Relaxed structures from a DFT study of these cases:
- Zn in place of one Mo atom in the top plane of the Mo(111) surface
- Zn in place of one Mo atom 0.7 Å below the Mo(111) surface
- Zn in place of one Mo atom 2.5 Å below the Mo(111) surface
- Zn in place of one Mo atom 5.2 Å below the Mo(111) surface

They can include metastable forms, forms that only their symmetry keeps from distorting, and reference structures, such as a clean host or a free molecule. Many lattices were held, and may come from another functional. Learned potentials proposed many of the starting structures, and made any amorphous part.

A slab (35 Mo and 1 Zn atoms), relaxed in rev-vdW-DF2 with the first 9 atoms held:
36
Lattice="7.7127 0 0 -3.8564 6.6794 0 0 0 23.5" pbc="T T F"
Mo 2.571 0 5.5
Mo -1.286 2.227 5.5
Mo 2.571 4.453 5.5
Mo 5.142 0 6.409
Mo 1.286 2.227 6.409
Mo -2.571 4.453 6.409
Mo 0 0 7.318
Mo 3.856 2.227 7.318
Mo 0 4.453 7.318
Mo 2.573 0.004 8.085
Mo 6.423 2.226 8.085
Mo 2.573 4.449 8.085
Mo 5.139 0.004 9.056
Mo 1.29 2.226 9.056
Mo 5.14 4.449 9.056
Mo 0 0 9.957
Mo 3.856 2.226 9.983
Mo 0 4.453 9.957
Mo -1.274 2.226 10.893
Mo 2.565 4.462 10.893
Mo -1.291 6.67 10.893
Mo 1.267 2.227 11.814
Mo -2.562 4.469 11.814
Mo 1.294 6.664 11.814
Mo 0 0 12.713
Mo 3.856 2.227 12.685
Mo 0 4.453 12.713
Mo 2.603 0.056 13.658
Mo 6.363 2.226 13.659
Mo 2.603 4.397 13.659
Mo 1.235 2.226 14.423
Mo -2.545 4.497 14.424
Mo 1.31 6.636 14.424
Mo 0 0 15.155
Mo 0 4.453 15.156
Zn 3.856 2.227 15.313

A slab (35 Mo and 1 Zn atoms), relaxed in rev-vdW-DF2 with the first 9 atoms held:
36
Lattice="7.7127 0 0 -3.8564 6.6794 0 0 0 23.5" pbc="T T F"
Mo 2.571 0 5.5
Mo -1.286 2.227 5.5
Mo 2.571 4.453 5.5
Mo 5.142 0 6.409
Mo 1.286 2.227 6.409
Mo -2.571 4.453 6.409
Mo 0 0 7.318
Mo 3.856 2.227 7.318
Mo 0 4.453 7.318
Mo 2.574 0 8.073
Mo 6.426 2.223 8.073
Mo 2.569 4.456 8.073
Mo 5.142 0 9.074
Mo 1.286 2.227 9.054
Mo -2.571 4.453 9.054
Mo 0.016 0 9.953
Mo 3.849 2.24 9.953
Mo -0.008 4.44 9.953
Mo 2.567 0 10.891
Mo -1.283 2.23 10.891
Mo 2.573 4.449 10.891
Mo 5.142 0 11.73
Mo 1.285 2.226 11.809
Mo -2.571 4.453 11.809
Mo 7.671 0 12.698
Mo 3.877 2.191 12.698
Mo 0.021 4.489 12.699
Mo 2.539 0 13.718
Mo -1.27 2.254 13.719
Mo 2.587 4.426 13.718
Mo 1.285 2.226 14.449
Mo -2.571 4.453 14.449
Zn 1.283 6.679 14.53
Mo 0.055 0 15.132
Mo 3.828 2.275 15.132
Mo -0.029 4.403 15.132

A slab (35 Mo and 1 Zn atoms), relaxed in rev-vdW-DF2 with the first 9 atoms held:
36
Lattice="7.7127 0 0 -3.8564 6.6794 0 0 0 23.5" pbc="T T F"
Mo 2.571 0 5.5
Mo -1.286 2.227 5.5
Mo 2.571 4.453 5.5
Mo 5.142 0 6.409
Mo 1.286 2.227 6.409
Mo -2.571 4.453 6.409
Mo 0 0 7.318
Mo 3.856 2.227 7.318
Mo 0 4.453 7.318
Mo 2.571 -0.001 8.073
Mo -1.285 2.227 8.073
Mo 2.57 4.453 8.073
Mo 5.146 0.008 9.059
Mo 1.29 2.219 9.059
Mo 5.133 4.453 9.059
Mo 0 4.453 9.949
Mo 0 0 9.952
Mo 3.856 2.226 9.952
Mo -1.274 2.247 10.91
Mo 2.548 4.453 10.91
Mo -1.274 6.659 10.91
Mo 5.157 0.027 11.791
Mo 1.301 2.199 11.79
Mo 5.111 4.453 11.791
Zn 0 4.453 12.635
Mo 0 0 12.697
Mo 3.856 2.227 12.697
Mo 2.57 0.002 13.737
Mo 6.426 2.225 13.736
Mo 2.573 4.453 13.736
Mo 1.262 2.266 14.406
Mo -2.526 4.453 14.407
Mo 1.263 6.64 14.407
Mo 0 0 15.129
Mo 3.856 2.227 15.129
Mo 0.001 4.453 15.251

A slab (35 Mo and 1 Zn atoms), relaxed in rev-vdW-DF2 with the first 9 atoms held:
36
Lattice="7.7127 0 0 -3.8564 6.6794 0 0 0 23.5" pbc="T T F"
Mo 2.571 0 5.5
Mo -1.286 2.227 5.5
Mo 2.571 4.453 5.5
Mo 5.142 0 6.409
Mo 1.286 2.227 6.409
Mo -2.571 4.453 6.409
Mo 0 0 7.318
Mo 3.856 2.227 7.318
Mo 0 4.453 7.318
Mo 2.577 0.011 8.096
Mo 6.415 2.226 8.096
Mo 2.577 4.442 8.096
Mo 1.276 2.226 9.027
Mo -2.566 4.461 9.027
Mo 1.29 6.671 9.027
Mo 0 0 9.961
Zn 3.856 2.227 10.015
Mo 0 4.453 9.961
Mo -1.246 2.226 10.882
Mo 2.551 4.487 10.882
Mo -1.305 6.645 10.882
Mo 5.129 0.022 11.78
Mo 1.311 2.226 11.78
Mo 5.129 4.431 11.78
Mo 0 0 12.704
Mo 3.856 2.226 12.723
Mo 0 4.453 12.704
Mo -1.283 2.226 13.664
Mo 2.57 4.455 13.664
Mo -1.287 6.677 13.664
Mo 1.281 2.226 14.422
Mo -2.568 4.457 14.422
Mo 1.288 6.675 14.422
Mo 0 0 15.157
Mo 3.856 2.226 15.158
Mo 0 4.453 15.157
